Relaxed structures: MgAg2SnS4

Biaxial strain was applied to MgAg2SnS4 in the (001) plane. Positive strain is tensile. The atoms and the rest of the lattice relaxed, so that the only stress is the imposed one.

MgAg2SnS4 (P-42m), relaxed in rVV10 (our DFT code):
{"group": "P-42m", "cell": {"a": 5.707, "c": 6.028}, "sites": [["Ag", "2e", 0, 0.5, 0], ["Mg", "1b", 0.5, 0.5, 0.5], ["S", "4n", 0.2495, 0.2495, 0.2641], ["Sn", "1c", 0, 0, 0.5]]}

MgAg2SnS4 (P-42m), -1% biaxial strain in the (001) plane, relaxed in HSE06 (our DFT code):
{"group": "P-42m", "cell": {"a": 5.606, "c": 6.085}, "sites": [["Ag", "2e", 0, 0.5, 0], ["Mg", "1b", 0.5, 0.5, 0.5], ["S", "4n", 0.2465, 0.2465, 0.2682], ["Sn", "1c", 0, 0, 0.5]]}

MgAg2SnS4 (P-42m), -1% biaxial strain in the (001) plane, relaxed in PBEsol (VASP):
{"group": "P-42m", "cell": {"a": 5.596, "c": 5.891}, "sites": [["Ag", "2e", 0, 0.5, 0], ["Mg", "1b", 0.5, 0.5, 0.5], ["S", "4n", 0.248, 0.248, 0.2584], ["Sn", "1c", 0, 0, 0.5]]}

MgAg2SnS4 (P-42m), -1% biaxial strain in the (001) plane, relaxed in r2SCAN (our DFT code):
{"group": "P-42m", "cell": {"a": 5.595, "c": 6.061}, "sites": [["Ag", "2e", 0, 0.5, 0], ["Mg", "1b", 0.5, 0.5, 0.5], ["S", "4n", 0.2475, 0.2475, 0.2656], ["Sn", "1c", 0, 0, 0.5]]}

MgAg2SnS4 (P-42m), -1% biaxial strain in the (001) plane, relaxed in rVV10 (our DFT code):
{"group": "P-42m", "cell": {"a": 5.65, "c": 6.112}, "sites": [["Ag", "2e", 0, 0.5, 0], ["Mg", "1b", 0.5, 0.5, 0.5], ["S", "4n", 0.2499, 0.2499, 0.2645], ["Sn", "1c", 0, 0, 0.5]]}

MgAg2SnS4 (P-42m), -1% biaxial strain in the (001) plane, relaxed in SOGGA (VASP):
{"group": "P-42m", "cell": {"a": 5.579, "c": 5.86}, "sites": [["Ag", "2e", 0, 0.5, 0], ["Mg", "1b", 0.5, 0.5, 0.5], ["S", "4n", 0.2479, 0.2479, 0.2575], ["Sn", "1c", 0, 0, 0.5]]}

MgAg2SnS4 (P-42m), -1% biaxial strain in the (001) plane, relaxed in r2SCAN+D3(BJ)-ATM (our DFT code):
{"group": "P-42m", "cell": {"a": 5.569, "c": 6.038}, "sites": [["Ag", "2e", 0, 0.5, 0], ["Mg", "1b", 0.5, 0.5, 0.5], ["S", "4n", 0.2479, 0.2479, 0.265], ["Sn", "1c", 0, 0, 0.5]]}

MgAg2SnS4 (P-42m), -2% biaxial strain in the (001) plane, relaxed in HSE06 (our DFT code):
{"group": "P-42m", "cell": {"a": 5.549, "c": 6.163}, "sites": [["Ag", "2e", 0, 0.5, 0], ["Mg", "1b", 0.5, 0.5, 0.5], ["S", "4n", 0.247, 0.247, 0.2684], ["Sn", "1c", 0, 0, 0.5]]}

MgAg2SnS4 (P-42m), -2% biaxial strain in the (001) plane, relaxed in PBEsol (VASP):
{"group": "P-42m", "cell": {"a": 5.54, "c": 5.974}, "sites": [["Ag", "2e", 0, 0.5, 0], ["Mg", "1b", 0.5, 0.5, 0.5], ["S", "4n", 0.2484, 0.2484, 0.2588], ["Sn", "1c", 0, 0, 0.5]]}

MgAg2SnS4 (P-42m), -2% biaxial strain in the (001) plane, relaxed in r2SCAN (our DFT code):
{"group": "P-42m", "cell": {"a": 5.539, "c": 6.142}, "sites": [["Ag", "2e", 0, 0.5, 0], ["Mg", "1b", 0.5, 0.5, 0.5], ["S", "4n", 0.2479, 0.2479, 0.2659], ["Sn", "1c", 0, 0, 0.5]]}

MgAg2SnS4 (P-42m), -2% biaxial strain in the (001) plane, relaxed in rVV10 (our DFT code):
{"group": "P-42m", "cell": {"a": 5.593, "c": 6.195}, "sites": [["Ag", "2e", 0, 0.5, 0], ["Mg", "1b", 0.5, 0.5, 0.5], ["S", "4n", 0.2503, 0.2503, 0.2648], ["Sn", "1c", 0, 0, 0.5]]}

MgAg2SnS4 (P-42m), -2% biaxial strain in the (001) plane, relaxed in SOGGA (VASP):
{"group": "P-42m", "cell": {"a": 5.523, "c": 5.944}, "sites": [["Ag", "2e", 0, 0.5, 0], ["Mg", "1b", 0.5, 0.5, 0.5], ["S", "4n", 0.2483, 0.2483, 0.2579], ["Sn", "1c", 0, 0, 0.5]]}

MgAg2SnS4 (P-42m), -2% biaxial strain in the (001) plane, relaxed in r2SCAN+D3(BJ)-ATM (our DFT code):
{"group": "P-42m", "cell": {"a": 5.512, "c": 6.12}, "sites": [["Ag", "2e", 0, 0.5, 0], ["Mg", "1b", 0.5, 0.5, 0.5], ["S", "4n", 0.2483, 0.2483, 0.2653], ["Sn", "1c", 0, 0, 0.5]]}

MgAg2SnS4 (P-42m), -3% biaxial strain in the (001) plane, relaxed in HSE06 (our DFT code):
{"group": "P-42m", "cell": {"a": 5.493, "c": 6.24}, "sites": [["Ag", "2e", 0, 0.5, 0], ["Mg", "1b", 0.5, 0.5, 0.5], ["S", "4n", 0.2475, 0.2475, 0.2686], ["Sn", "1c", 0, 0, 0.5]]}

MgAg2SnS4 (P-42m), -3% biaxial strain in the (001) plane, relaxed in PBEsol (VASP):
{"group": "P-42m", "cell": {"a": 5.483, "c": 6.057}, "sites": [["Ag", "2e", 0, 0.5, 0], ["Mg", "1b", 0.5, 0.5, 0.5], ["S", "4n", 0.2489, 0.2489, 0.2592], ["Sn", "1c", 0, 0, 0.5]]}

MgAg2SnS4 (P-42m), -3% biaxial strain in the (001) plane, relaxed in r2SCAN (our DFT code):
{"group": "P-42m", "cell": {"a": 5.482, "c": 6.221}, "sites": [["Ag", "2e", 0, 0.5, 0], ["Mg", "1b", 0.5, 0.5, 0.5], ["S", "4n", 0.2484, 0.2484, 0.2662], ["Sn", "1c", 0, 0, 0.5]]}

MgAg2SnS4 (P-42m), -3% biaxial strain in the (001) plane, relaxed in rVV10 (our DFT code):
{"group": "P-42m", "cell": {"a": 5.536, "c": 6.277}, "sites": [["Ag", "2e", 0, 0.5, 0], ["Mg", "1b", 0.5, 0.5, 0.5], ["S", "4n", 0.2507, 0.2507, 0.2652], ["Sn", "1c", 0, 0, 0.5]]}

MgAg2SnS4 (P-42m), -3% biaxial strain in the (001) plane, relaxed in SOGGA (VASP):
{"group": "P-42m", "cell": {"a": 5.467, "c": 6.028}, "sites": [["Ag", "2e", 0, 0.5, 0], ["Mg", "1b", 0.5, 0.5, 0.5], ["S", "4n", 0.2487, 0.2487, 0.2584], ["Sn", "1c", 0, 0, 0.5]]}

MgAg2SnS4 (P-42m), -3% biaxial strain in the (001) plane, relaxed in r2SCAN+D3(BJ)-ATM (our DFT code):
{"group": "P-42m", "cell": {"a": 5.456, "c": 6.2}, "sites": [["Ag", "2e", 0, 0.5, 0], ["Mg", "1b", 0.5, 0.5, 0.5], ["S", "4n", 0.2488, 0.2488, 0.2656], ["Sn", "1c", 0, 0, 0.5]]}

MgAg2SnS4 (P-42m), -3% biaxial strain in the (001) plane, other dimensions held, relaxed in HSE06 (our DFT code):
{"group": "P-42m", "cell": {"a": 5.493, "c": 6.005}, "sites": [["Ag", "2e", 0, 0.5, 0], ["Mg", "1b", 0.5, 0.5, 0.5], ["S", "4n", 0.2483, 0.2483, 0.2658], ["Sn", "1c", 0, 0, 0.5]]}

MgAg2SnS4 (P-42m), -3% biaxial strain in the (001) plane, other dimensions held, relaxed in PBEsol (VASP):
{"group": "P-42m", "cell": {"a": 5.483, "c": 5.806}, "sites": [["Ag", "2e", 0, 0.5, 0], ["Mg", "1b", 0.5, 0.5, 0.5], ["S", "4n", 0.2498, 0.2498, 0.2572], ["Sn", "1c", 0, 0, 0.5]]}

MgAg2SnS4 (P-42m), -3% biaxial strain in the (001) plane, other dimensions held, relaxed in r2SCAN (our DFT code):
{"group": "P-42m", "cell": {"a": 5.482, "c": 5.978}, "sites": [["Ag", "2e", 0, 0.5, 0], ["Mg", "1b", 0.5, 0.5, 0.5], ["S", "4n", 0.2492, 0.2492, 0.2636], ["Sn", "1c", 0, 0, 0.5]]}

MgAg2SnS4 (P-42m), -3% biaxial strain in the (001) plane, other dimensions held, relaxed in rVV10 (our DFT code):
{"group": "P-42m", "cell": {"a": 5.536, "c": 6.028}, "sites": [["Ag", "2e", 0, 0.5, 0], ["Mg", "1b", 0.5, 0.5, 0.5], ["S", "4n", 0.2514, 0.2514, 0.263], ["Sn", "1c", 0, 0, 0.5]]}

MgAg2SnS4 (P-42m), -3% biaxial strain in the (001) plane, other dimensions held, relaxed in SOGGA (VASP):
{"group": "P-42m", "cell": {"a": 5.467, "c": 5.774}, "sites": [["Ag", "2e", 0, 0.5, 0], ["Mg", "1b", 0.5, 0.5, 0.5], ["S", "4n", 0.2497, 0.2497, 0.2564], ["Sn", "1c", 0, 0, 0.5]]}

MgAg2SnS4 (P-42m), -3% biaxial strain in the (001) plane, other dimensions held, relaxed in r2SCAN+D3(BJ)-ATM (our DFT code):
{"group": "P-42m", "cell": {"a": 5.456, "c": 5.953}, "sites": [["Ag", "2e", 0, 0.5, 0], ["Mg", "1b", 0.5, 0.5, 0.5], ["S", "4n", 0.2496, 0.2496, 0.2631], ["Sn", "1c", 0, 0, 0.5]]}
